Relaxed surfaces of MnTi2O6 (C2/m)

Miller indices refer to the conventional cell with roughly a = 10.1 Å, b = 3.8 Å, c = 11.3 Å, beta = 112.0°. A slab's termination, or an adsorbate's site, needn't be the most stable one. Unless it was free, the lattice is the bulk crystal's, which may come from another functional.

A (001) slab with H2O added as an adsorbate (2 H, 6 Mn, 37 O and 12 Ti atoms), relaxed in r2SCAN+U with the first 18 atoms held:
57
Lattice="-5.6376 5.0508 0 -5.6376 -5.0508 0 0 0 24.0757" pbc="T T F"
O -7.524 -3.258 6.13
O -3.766 -3.258 6.13
O -5.645 1.792 6.13
O -7.524 -0.189 6.826
O -3.766 -0.189 6.825
O -5.645 4.863 6.824
Mn -9.403 0.197 6.972
Mn -5.644 0.196 6.973
Mn -1.885 0.197 6.972
Ti -7.525 -2.095 7.524
Ti -3.766 -2.095 7.524
O -9.403 -1.619 7.487
O -5.644 -1.62 7.487
O -1.886 -1.62 7.486
Ti -5.646 2.955 7.522
O -9.402 1.18 8.441
O -5.642 1.18 8.44
O -1.886 1.179 8.441
O -7.523 -1.723 9.618
O -3.757 -1.726 9.578
O -5.652 3.326 9.578
Ti -9.4 1.548 10.423
Ti -5.645 1.548 10.423
Ti -1.885 1.584 10.439
O -5.646 -3.894 10.472
O -7.522 1.172 10.517
O -3.761 1.156 10.473
Ti -3.756 -0.694 11.128
O -9.4 -0.297 11.098
O -5.644 -0.297 11.097
O -1.885 -0.304 11.104
Ti -5.652 4.357 11.127
Ti -7.523 -0.689 11.219
O -7.521 -2.466 12.005
O -3.804 -2.465 11.969
O -5.603 2.586 11.968
O -3.77 -0.35 13.136
O -5.634 4.702 13.138
O -7.522 -0.324 13.211
Ti -3.764 -2.169 13.988
O -7.522 2.397 13.953
Ti -5.642 2.881 13.984
O -5.652 -2.635 14.087
Ti -7.521 -2.099 14.081
O -3.753 2.419 14.082
Mn -5.668 -4.452 14.623
Mn -3.737 0.602 14.618
Mn -7.52 0.662 14.752
O -9.431 1.02 14.791
O -5.609 1.02 14.78
O -1.883 0.994 14.795
O -3.709 -1.031 15.433
O -5.703 4.012 15.435
O -7.52 -0.995 15.508
O -7.512 1.717 16.586
H -8.272 2.324 16.575
H -6.749 2.32 16.574

A (001) slab with H2O added as an adsorbate (2 H, 6 Mn, 37 O and 12 Ti atoms), relaxed in r2SCAN+U with the first 18 atoms held:
57
Lattice="-5.6376 5.0508 0 -5.6376 -5.0508 0 0 0 24.0757" pbc="T T F"
O -7.524 -3.258 6.13
O -3.766 -3.258 6.13
O -5.645 1.792 6.13
O -7.524 -0.189 6.826
O -3.766 -0.189 6.825
O -5.645 4.863 6.824
Mn -9.403 0.197 6.972
Mn -5.644 0.196 6.973
Mn -1.885 0.197 6.972
Ti -7.525 -2.095 7.524
Ti -3.766 -2.095 7.524
O -9.403 -1.619 7.487
O -5.644 -1.62 7.487
O -1.886 -1.62 7.486
Ti -5.646 2.955 7.522
O -9.402 1.18 8.441
O -5.642 1.18 8.44
O -1.886 1.179 8.441
O -7.523 -1.723 9.582
O -3.765 -1.721 9.58
O -5.647 3.335 9.61
Ti -1.883 1.537 10.393
Ti -9.414 1.569 10.435
Ti -5.636 1.629 10.425
O -5.65 -3.867 10.514
O -7.524 1.186 10.493
O -3.76 1.179 10.482
Ti -7.509 -0.652 11.106
Ti -3.782 -0.679 11.129
O -9.399 -0.286 11.082
O -5.647 -0.297 11.063
O -1.889 -0.286 11.1
Ti -5.638 4.391 11.276
O -7.538 -2.455 11.982
O -3.769 -2.444 11.983
O -5.622 2.582 12.007
O -7.52 -0.325 13.14
O -3.826 -0.304 13.122
O -5.617 4.77 13.168
Ti -7.511 -2.203 13.877
Ti -3.784 -2.097 14.029
O -7.513 2.493 14.022
O -5.655 -2.553 14.062
O -3.758 2.531 14.103
Ti -5.625 3.048 14.058
Mn -7.497 0.729 14.554
Mn -3.792 0.682 14.584
O -1.933 1.046 14.641
O -9.335 1.081 14.748
O -5.651 1.076 14.773
Mn -5.641 -4.317 14.859
O -3.788 -0.912 15.424
O -7.445 -0.936 15.506
O -5.66 4.084 15.522
H -6.613 -1.085 15.986
O -5.706 -3.539 16.49
H -5.748 -4.251 17.141

A (001) slab with H2O added as an adsorbate (2 H, 6 Mn, 37 O and 12 Ti atoms), relaxed in r2SCAN+U with the first 18 atoms held:
57
Lattice="-5.6376 5.0508 0 -5.6376 -5.0508 0 0 0 24.0757" pbc="T T F"
O -7.524 -3.258 6.13
O -3.766 -3.258 6.13
O -5.645 1.792 6.13
O -7.524 -0.189 6.826
O -3.766 -0.189 6.825
O -5.645 4.863 6.824
Mn -9.403 0.197 6.972
Mn -5.644 0.196 6.973
Mn -1.885 0.197 6.972
Ti -7.525 -2.095 7.524
Ti -3.766 -2.095 7.524
O -9.403 -1.619 7.487
O -5.644 -1.62 7.487
O -1.886 -1.62 7.486
Ti -5.646 2.955 7.522
O -9.402 1.18 8.441
O -5.642 1.18 8.44
O -1.886 1.179 8.441
O -7.523 -1.718 9.612
O -3.761 -1.724 9.579
O -5.648 3.327 9.578
Ti -9.4 1.555 10.427
Ti -5.646 1.554 10.425
Ti -1.886 1.589 10.437
O -5.646 -3.883 10.481
O -7.523 1.177 10.515
O -3.763 1.167 10.483
Ti -3.758 -0.688 11.126
O -9.402 -0.295 11.089
O -5.645 -0.294 11.095
O -1.885 -0.3 11.088
Ti -5.651 4.365 11.122
Ti -7.524 -0.683 11.21
O -7.523 -2.459 12.003
O -3.795 -2.458 11.973
O -5.617 2.597 11.97
O -3.759 -0.334 13.132
O -5.632 4.722 13.134
O -7.532 -0.303 13.2
Ti -3.766 -2.141 14.001
O -7.527 2.42 13.987
Ti -5.644 2.908 13.987
O -5.652 -2.611 14.081
Ti -7.524 -2.081 14.069
O -3.758 2.451 14.082
Mn -5.671 -4.425 14.614
Mn -3.747 0.63 14.607
Mn -7.517 0.669 14.747
O -9.437 1.039 14.811
O -5.614 1.037 14.759
O -1.888 1.023 14.782
O -3.727 -0.992 15.429
O -5.717 4.042 15.433
O -7.519 -0.986 15.502
H -6.979 2.462 16.515
O -7.491 1.638 16.6
H -8.4 1.925 16.769

A (001) slab with NH3 added as an adsorbate (3 H, 6 Mn, 1 N, 36 O and 12 Ti atoms), relaxed in r2SCAN+U with the first 18 atoms held:
58
Lattice="-5.6376 5.0508 0 -5.6376 -5.0508 0 0 0 24.0757" pbc="T T F"
O -7.524 -3.258 6.13
O -3.766 -3.258 6.13
O -5.645 1.792 6.13
O -7.524 -0.189 6.826
O -3.766 -0.189 6.825
O -5.645 4.863 6.824
Mn -9.403 0.197 6.972
Mn -5.644 0.196 6.973
Mn -1.885 0.197 6.972
Ti -7.525 -2.095 7.524
Ti -3.766 -2.095 7.524
O -9.403 -1.619 7.487
O -5.644 -1.62 7.487
O -1.886 -1.62 7.486
Ti -5.646 2.955 7.522
O -9.402 1.18 8.441
O -5.642 1.18 8.44
O -1.886 1.179 8.441
O -7.517 -1.721 9.582
O -3.771 -1.722 9.584
O -5.642 3.331 9.608
Ti -9.404 1.534 10.394
Ti -5.649 1.631 10.425
Ti -1.876 1.565 10.434
O -5.638 -3.864 10.52
O -7.526 1.174 10.476
O -3.764 1.179 10.487
Ti -7.503 -0.679 11.129
Ti -3.778 -0.657 11.107
O -9.398 -0.288 11.093
O -5.639 -0.298 11.095
O -1.89 -0.287 11.083
Ti -5.649 4.391 11.285
O -3.737 -2.454 11.984
O -7.534 -2.445 11.985
O -5.659 2.573 12.006
O -7.495 -0.304 13.133
O -3.736 -0.328 13.167
O -5.669 4.757 13.158
Ti -3.775 -2.208 13.883
O -5.636 -2.564 14.019
Ti -7.507 -2.105 14.023
O -3.776 2.468 14.034
O -7.526 2.51 14.095
Ti -5.662 3.047 14.056
Mn -7.498 0.671 14.601
Mn -3.8 0.715 14.591
O -9.356 1.058 14.716
O -5.637 1.058 14.787
O -1.943 1.1 14.839
Mn -5.649 -4.304 14.892
O -7.498 -0.933 15.432
O -3.841 -0.971 15.519
O -5.625 4.075 15.519
H -4.635 -1.207 16.032
N -5.541 -3.467 16.612
H -6.467 -3.558 17.028
H -4.939 -4.079 17.162

A (001) slab with NH3 added as an adsorbate (3 H, 6 Mn, 1 N, 36 O and 12 Ti atoms), relaxed in r2SCAN+U with the first 18 atoms held:
58
Lattice="-5.6376 5.0508 0 -5.6376 -5.0508 0 0 0 24.0757" pbc="T T F"
O -7.524 -3.258 6.13
O -3.766 -3.258 6.13
O -5.645 1.792 6.13
O -7.524 -0.189 6.826
O -3.766 -0.189 6.825
O -5.645 4.863 6.824
Mn -9.403 0.197 6.972
Mn -5.644 0.196 6.973
Mn -1.885 0.197 6.972
Ti -7.525 -2.095 7.524
Ti -3.766 -2.095 7.524
O -9.403 -1.619 7.487
O -5.644 -1.62 7.487
O -1.886 -1.62 7.486
Ti -5.646 2.955 7.522
O -9.402 1.18 8.441
O -5.642 1.18 8.44
O -1.886 1.179 8.441
O -7.523 -1.724 9.578
O -3.766 -1.723 9.577
O -5.644 3.334 9.61
Ti -9.405 1.558 10.428
Ti -5.644 1.597 10.433
Ti -1.883 1.559 10.43
O -5.644 -3.872 10.513
O -7.522 1.173 10.484
O -3.766 1.173 10.483
Ti -7.514 -0.683 11.12
Ti -3.773 -0.681 11.117
O -9.401 -0.292 11.091
O -5.643 -0.299 11.074
O -1.886 -0.292 11.089
Ti -5.644 4.375 11.214
O -7.544 -2.45 11.978
O -3.744 -2.449 11.975
O -5.643 2.59 12.003
O -7.508 -0.32 13.126
O -3.772 -0.317 13.126
O -5.647 4.757 13.181
O -5.644 -2.605 14.021
Ti -7.522 -2.118 14.006
Ti -3.762 -2.119 13.993
O -7.515 2.475 14.076
O -3.772 2.471 14.078
Ti -5.642 2.996 14.053
Mn -7.5 0.653 14.593
Mn -3.79 0.651 14.596
Mn -5.643 -4.362 14.754
O -5.644 1.046 14.779
O -9.362 1.055 14.769
O -1.925 1.056 14.784
O -7.492 -0.959 15.432
O -3.811 -0.968 15.432
O -5.639 4.077 15.509
N -5.604 -3.515 16.636
H -5.282 -2.55 16.588
H -6.535 -3.539 17.034
H -4.97 -4.066 17.203

A (001) slab (6 Mn, 36 O and 12 Ti atoms), relaxed in r2SCAN+U with the first 18 atoms held:
54
Lattice="-5.6376 5.0508 0 -5.6376 -5.0508 0 0 0 24.0757" pbc="T T F"
O -7.524 -3.258 6.13
O -3.766 -3.258 6.13
O -5.645 1.792 6.13
O -7.524 -0.189 6.826
O -3.766 -0.189 6.825
O -5.645 4.863 6.824
Mn -9.403 0.197 6.972
Mn -5.644 0.196 6.973
Mn -1.885 0.197 6.972
Ti -7.525 -2.095 7.524
Ti -3.766 -2.095 7.524
O -9.403 -1.619 7.487
O -5.644 -1.62 7.487
O -1.886 -1.62 7.486
Ti -5.646 2.955 7.522
O -9.402 1.18 8.441
O -5.642 1.18 8.44
O -1.886 1.179 8.441
O -7.523 -1.722 9.585
O -3.765 -1.721 9.585
O -5.645 3.329 9.585
Ti -9.402 1.571 10.437
Ti -5.644 1.571 10.438
Ti -1.886 1.571 10.438
O -5.644 -3.871 10.496
O -7.523 1.18 10.495
O -3.765 1.18 10.496
Ti -7.523 -0.684 11.134
Ti -3.765 -0.684 11.134
O -9.402 -0.294 11.076
O -5.644 -0.293 11.078
O -1.886 -0.294 11.076
Ti -5.644 4.367 11.134
O -7.524 -2.443 11.988
O -3.764 -2.443 11.988
O -5.644 2.608 11.987
O -7.525 -0.293 13.131
O -3.763 -0.293 13.131
O -5.644 4.757 13.13
Ti -7.524 -2.068 14.048
Ti -3.764 -2.068 14.048
Ti -5.644 2.982 14.049
O -5.644 -2.544 14.086
O -7.523 2.508 14.086
O -3.765 2.508 14.086
Mn -5.644 -4.36 14.597
Mn -7.523 0.69 14.598
Mn -3.764 0.69 14.598
O -9.402 1.076 14.748
O -5.644 1.075 14.746
O -1.886 1.076 14.748
O -7.523 -0.905 15.442
O -3.765 -0.905 15.442
O -5.644 4.146 15.441
